Relaxed structures from a DFT study of the asymmetric 43.2° grain boundary (5 -8 4)/(-10 -2 1) (Σ35) in CsCl-type RuAl

They can include metastable forms and reference structures, such as a clean host or a free molecule. Learned potentials proposed many of the starting structures, and made any amorphous part.

A form of the boundary (102 Al and 102 Ru atoms), relaxed in r2SCAN:
204
Lattice="6.6703 0 0.0027 0 13.67 0.0048 3.0667 -6.3731 30.2217" pbc="T T T"
Ru 3.335 0 0
Al 1.348 1.696 0.262
Ru 6.012 3.282 0.412
Al 4.015 4.903 0.509
Ru 2.008 6.502 0.599
Al 6.674 8.115 0.666
Ru 4.661 9.733 0.791
Al 2.66 11.347 0.881
Ru 0.687 13.036 1.048
Al 5.335 1.041 1.422
Ru 3.35 2.642 1.588
Al 1.34 4.256 1.711
Ru 6.011 5.854 1.822
Al 3.992 7.466 1.892
Ru 1.991 9.097 1.97
Al 6.664 10.725 2.037
Ru 4.668 12.365 2.177
Al 2.679 0.369 2.483
Ru 0.689 2.003 2.74
Al 5.347 3.617 2.94
Ru 3.341 5.198 3.022
Al 1.34 6.828 3.082
Ru 6.01 8.463 3.123
Al 3.964 10.071 3.257
Ru 1.987 11.689 3.325
Al 6.717 -0.338 3.426
Ru 4.683 1.36 3.976
Al 2.675 2.98 4.123
Ru 0.65 4.592 4.299
Al 5.308 6.234 4.267
Ru 3.313 7.871 4.367
Al 1.303 9.429 4.452
Ru 5.942 11.064 4.493
Al 3.955 12.623 4.489
Ru 2.042 0.637 5.034
Al 6.693 2.419 5.243
Al 2.663 5.642 5.407
Al 5.288 8.907 5.48
Ru 0.645 7.133 5.577
Al 1.23 11.922 5.601
Ru 4.662 4.097 5.672
Ru 5.952 -0.061 5.829
Ru 3.228 10.524 5.937
Al 4.177 1.823 6.509
Ru 2.014 3.366 6.817
Ru 4.881 6.912 6.808
Al 2.683 8.165 6.756
Al 5.444 11.333 6.896
Al 3.387 -0.711 6.977
Ru 6.705 4.959 6.966
Ru 7.123 9.548 7.116
Al 1 0.919 7.227
Ru 1.323 -1.482 7.971
Al 3.419 5.43 7.962
Al 7.393 7.157 8.194
Ru 5.471 -0.158 8.274
Al 4.979 8.73 8.543
Ru 2.906 1.115 8.605
Ru 6.715 2.593 8.685
Ru 4.367 3.348 8.729
Al 2.293 9.967 8.846
Ru 1.427 4.774 9.163
Ru 5.548 6.089 9.394
Al 6.219 11.137 9.365
Ru 2.95 7.496 9.47
Al 3.518 -1.236 9.587
Al 7.51 0.13 9.879
Ru 6.934 8.828 10.07
Al 4.878 1.334 10.227
Al 2.193 2.696 10.391
Ru 4.214 10.136 10.486
Al 6.172 3.985 10.703
Ru 1.567 -2.22 10.818
Al 3.542 5.233 10.768
Al 7.562 6.562 11.048
Ru 5.532 -0.926 11.143
Al 4.887 7.82 11.326
Ru 2.848 0.406 11.422
Ru 6.878 1.73 11.682
Al 2.203 9.128 11.697
Ru 4.192 3.018 11.934
Al 6.239 10.453 12.085
Ru 1.552 4.345 12.174
Al 3.542 -1.879 12.418
Ru 5.528 5.628 12.442
Al 7.541 -0.584 12.705
Ru 2.877 6.898 12.675
Al 4.875 0.727 12.995
Ru 6.868 8.18 13.007
Al 2.204 2.045 13.265
Ru 4.204 9.481 13.331
Al 6.208 3.35 13.528
Ru 1.551 -2.878 13.68
Al 3.544 4.644 13.794
Ru 5.551 -1.562 13.997
Al 7.541 5.933 14.059
Ru 2.876 -0.251 14.293
Al 4.86 7.221 14.342
Ru 6.88 1.054 14.57
Al 2.2 8.51 14.626
Ru 4.206 2.355 14.837
Al 6.199 9.83 14.948
Ru 1.539 3.654 15.111
Al 3.55 -2.523 15.275
Ru 5.543 4.952 15.386
Al 7.549 -1.203 15.597
Ru 2.869 6.253 15.653
Al 4.889 0.086 15.88
Ru 6.872 7.558 15.93
Al 2.208 1.375 16.164
Ru 4.198 8.869 16.225
Al 6.205 2.663 16.429
Ru 8.198 -3.485 16.538
Al 3.541 3.957 16.695
Ru 5.545 -2.174 16.891
Al 7.545 5.263 16.957
Ru 2.881 -0.872 17.216
Al 4.874 6.58 17.228
Ru 6.872 0.409 17.548
Al 2.208 7.892 17.517
Ru 4.221 1.679 17.781
Al 6.207 9.186 17.804
Ru 8.197 2.963 18.049
Al 3.51 -3.146 18.138
Ru 5.557 4.289 18.289
Al 7.546 -1.82 18.525
Ru 2.871 5.578 18.541
Ru 6.901 6.901 18.801
Al 4.862 -0.513 18.897
Ru 4.217 8.234 19.08
Al 2.187 0.745 19.175
Ru 8.182 9.528 19.405
Al 6.207 2.074 19.455
Al 3.577 3.322 19.52
Ru 5.535 -2.829 19.737
Al 7.556 4.611 19.831
Al 4.871 5.974 19.995
Ru 2.815 -1.521 20.153
Al 2.239 7.178 20.344
Al 6.231 8.543 20.636
Ru 6.799 -0.189 20.752
Ru 4.201 1.218 20.829
Al 3.53 -3.83 20.858
Ru 8.322 2.534 21.06
Al 7.456 -2.66 21.376
Ru 5.382 3.959 21.494
Ru 3.034 4.715 21.537
Ru 6.843 6.192 21.618
Al 4.769 -1.422 21.679
Ru 4.278 7.466 21.949
Al 2.356 0.15 22.029
Al 6.33 1.878 22.26
Ru 8.426 8.789 22.252
Al 8.749 6.389 22.996
Ru 2.626 -2.241 23.107
Al 6.362 8.018 23.245
Al 4.305 -4.026 23.327
Ru 3.044 2.349 23.257
Ru 4.868 0.395 23.415
Ru 7.735 3.941 23.405
Al 7.066 -0.858 23.467
Al 5.572 5.484 23.714
Ru 6.521 -3.217 24.286
Ru 3.797 7.369 24.394
Al 8.519 -4.614 24.622
Ru 9.104 0.174 24.646
Ru 5.087 3.21 24.551
Al 4.461 -1.599 24.742
Al 7.086 1.665 24.816
Al 3.056 4.889 24.98
Ru 7.707 6.671 25.189
Al 5.794 -5.315 25.734
Ru 3.807 -3.756 25.73
Al 8.446 -2.122 25.771
Ru 6.436 -0.563 25.856
Ru 9.099 2.716 25.923
Al 4.441 1.074 25.956
Al 7.074 4.327 26.099
Ru 5.066 5.947 26.247
Al 3.032 7.645 26.796
Ru 7.762 -4.382 26.897
Al 5.785 -2.764 26.966
Ru 3.739 -1.156 27.099
Al 8.409 0.479 27.141
Ru 6.408 2.109 27.201
Al 4.402 3.691 27.282
Ru 9.059 5.305 27.482
Al 7.07 6.938 27.74
Ru 5.081 -5.057 28.045
Al 3.085 -3.418 28.186
Ru 7.758 -1.789 28.252
Al 5.757 -0.158 28.331
Ru 3.738 1.454 28.401
Al 8.408 3.051 28.512
Ru 6.399 4.666 28.635
Al 4.414 6.266 28.801
Ru 9.062 -5.729 29.175
Al 7.089 -4.04 29.342
Ru 5.088 -2.426 29.432
Al 3.075 -0.808 29.557
Ru 7.741 0.805 29.624
Al 5.734 2.404 29.714
Ru 3.737 4.025 29.81
Al 8.401 5.612 29.961

A form of the boundary (106 Al and 106 Ru atoms), relaxed in r2SCAN:
212
Lattice="6.6703 0 0.0055 0 13.67 -0.0083 -0.8442 -1.4726 31.4991" pbc="T T T"
Ru 3.335 0 0
Al 1.345 1.681 0.236
Ru 6.011 3.277 0.39
Al 4.008 4.894 0.496
Ru 2.006 6.494 0.563
Al 0.002 8.12 0.712
Ru 4.667 9.74 0.805
Al 2.672 11.354 0.886
Ru 0.684 13.033 1.079
Al 5.337 1.029 1.397
Ru 3.341 2.652 1.58
Al 1.322 4.264 1.717
Ru 6.005 5.847 1.786
Al 3.988 7.463 1.886
Ru 1.995 9.103 1.984
Al -0.016 10.718 2.065
Ru 4.666 12.358 2.223
Al 2.696 0.375 2.453
Ru 0.693 2.031 2.736
Al 5.36 3.631 2.946
Ru 3.301 5.202 3.004
Al 1.339 6.833 2.953
Ru 5.985 8.452 3.209
Al 3.949 10.064 3.28
Ru 1.991 11.721 3.33
Al 0.025 13.357 3.462
Ru 4.703 1.365 3.918
Al 5.261 6.171 4.126
Al 2.665 3.032 4.161
Ru 3.251 7.814 4.393
Al 1.302 9.545 4.377
Ru 0.657 4.768 4.493
Ru 5.933 11.041 4.532
Al 3.939 12.64 4.571
Ru 2.04 0.692 4.908
Al 0.073 2.39 5.238
Al 2.827 5.548 5.497
Ru 4.677 3.964 5.603
Al 0.831 7.27 5.587
Al 5.121 8.924 5.597
Al 1.248 12.032 5.607
Ru 5.951 -0.075 5.87
Ru 3.062 10.353 5.985
Al 4.069 1.698 6.407
Ru 5.326 6.66 6.562
Ru 2.078 3.258 6.907
Al 5.369 11.287 6.898
Ru 2.899 7.909 7.017
Ru 3.434 12.908 6.974
Ru 0.409 9.43 7.087
Al 1.159 0.766 7.193
Al -0.127 4.532 7.284
Al 3.628 5.47 8.015
Ru 1.365 11.97 8.038
Al 0.871 7.066 8.286
Ru 5.522 -0.285 8.355
Al 4.996 8.369 8.541
Ru 3.02 1.058 8.709
Ru 0.154 2.33 8.789
Ru 4.39 3.206 8.751
Al 2.288 9.679 8.852
Ru 1.602 4.693 9.222
Al 6.186 10.919 9.371
Ru 5.646 5.971 9.474
Al 3.595 12.22 9.582
Ru 2.955 7.348 9.775
Al 0.907 -0.008 9.932
Ru 0.256 8.667 10.138
Al 4.978 1.195 10.303
Al 2.202 2.592 10.48
Ru 4.227 9.927 10.529
Al 6.27 3.84 10.713
Al 3.621 5.08 10.836
Ru 1.598 11.277 10.788
Al 0.935 6.41 11.158
Ru 5.587 12.576 11.163
Ru 2.916 0.246 11.417
Al 4.944 7.633 11.422
Ru 0.27 1.57 11.758
Al 2.22 8.968 11.779
Ru 4.257 2.871 11.981
Al 6.275 10.283 12.112
Ru 1.61 4.188 12.272
Al 3.577 11.613 12.431
Ru 5.587 5.446 12.518
Al 0.933 12.907 12.717
Ru 2.932 6.722 12.786
Al 4.917 0.563 13.036
Ru 0.246 8.015 13.09
Al 2.281 1.885 13.318
Ru 4.255 9.311 13.386
Al 6.264 3.196 13.596
Ru 1.59 10.624 13.708
Al 3.605 4.477 13.873
Ru 5.592 11.934 14.011
Al 0.919 5.775 14.147
Ru 2.921 -0.422 14.314
Al 4.92 7.056 14.421
Ru 0.266 0.89 14.594
Al 2.254 8.347 14.7
Ru 4.268 2.204 14.895
Al 6.253 9.648 15.004
Ru 1.596 3.508 15.187
Al 3.59 10.944 15.298
Ru 5.596 4.799 15.474
Al 0.919 12.262 15.602
Ru 2.926 6.089 15.749
Al 4.934 -0.084 15.896
Ru 0.256 7.38 16.025
Al 2.262 1.234 16.201
Ru 4.256 8.67 16.312
Al -0.4 2.53 16.495
Ru 1.584 9.975 16.603
Al 3.598 3.831 16.799
Ru 5.587 11.288 16.905
Al 0.932 5.122 17.078
Ru 2.931 12.6 17.185
Al 4.933 6.403 17.352
Ru 0.26 0.244 17.488
Al 2.247 7.701 17.626
Ru 4.262 1.554 17.791
Al -0.412 8.982 17.903
Ru 1.597 2.868 18.113
Al 3.571 10.294 18.181
Ru 5.606 4.163 18.409
Al 0.935 11.615 18.463
Ru 2.92 5.456 18.712
Al 4.919 -0.729 18.782
Ru 0.265 6.732 18.981
Al 2.275 0.566 19.068
Ru 4.242 7.99 19.227
Al -0.423 1.896 19.387
Ru 1.595 9.308 19.518
Al 3.632 3.211 19.72
Ru 5.582 10.608 19.741
Al 0.908 4.545 20.077
Ru 2.936 11.932 20.082
Ru 0.265 -0.398 20.335
Al 4.917 5.769 20.34
Ru 4.254 0.901 20.711
Al 2.231 7.098 20.663
Al -0.418 8.338 20.785
Ru 1.625 2.252 20.97
Al 3.65 9.587 21.019
Al 0.874 10.983 21.196
Ru 5.596 3.511 21.361
Al 4.945 12.186 21.567
Ru 2.897 4.83 21.724
Al 2.257 -0.042 21.917
Ru 0.206 6.207 22.024
Al -0.334 1.26 22.128
Ru 4.25 7.485 22.277
Al 3.564 2.499 22.647
Ru 1.462 8.972 22.747
Ru 5.698 9.848 22.71
Ru 2.832 11.121 22.79
Al 0.856 3.809 22.958
Ru 0.33 12.463 23.144
Al 4.982 5.113 23.213
Ru 4.487 0.208 23.461
Al 2.224 6.708 23.484
Al 5.979 7.647 24.215
Al 4.693 11.412 24.306
Ru 5.443 2.748 24.412
Ru 2.418 -0.73 24.525
Ru 2.953 4.269 24.482
Al 0.483 0.891 24.601
Ru 3.775 8.92 24.592
Ru 0.527 5.518 24.937
Al 1.783 10.48 25.092
Ru 2.79 1.825 25.514
Ru -0.099 12.253 25.629
Al 4.604 0.146 25.892
Al 0.731 3.254 25.901
Al 5.022 4.908 25.912
Ru 1.175 8.214 25.895
Al 3.025 6.631 26.002
Al 5.779 9.788 26.26
Ru 3.812 11.486 26.591
Al 1.913 -0.462 26.928
Ru -0.081 1.137 26.967
Ru 5.195 7.41 27.006
Al 4.55 2.633 27.122
Ru 2.601 4.364 27.106
Al 3.187 9.146 27.338
Al 0.591 6.007 27.373
Ru 1.149 10.813 27.581
Al 5.827 -1.179 28.037
Ru 3.861 0.457 28.169
Al 1.903 2.114 28.219
Ru -0.133 3.727 28.289
Al 4.513 5.345 28.546
Ru 2.551 6.977 28.494
Al 0.492 8.547 28.553
Ru 5.159 10.147 28.763
Al 3.156 11.804 29.046
Ru 1.186 -0.18 29.276
Al 5.868 1.461 29.434
Ru 3.857 3.075 29.515
Al 1.864 4.715 29.613
Ru -0.153 6.331 29.712
Al 4.53 7.914 29.782
Ru 2.511 9.526 29.919
Al 0.515 11.149 30.102
Ru 5.168 -0.855 30.42
Al 3.18 0.825 30.612
Ru 1.185 2.439 30.694
Al -0.82 4.058 30.781
Ru 3.846 5.684 30.936
Al 1.844 7.284 31.002
Ru -0.159 8.901 31.108
Al 4.507 10.497 31.263
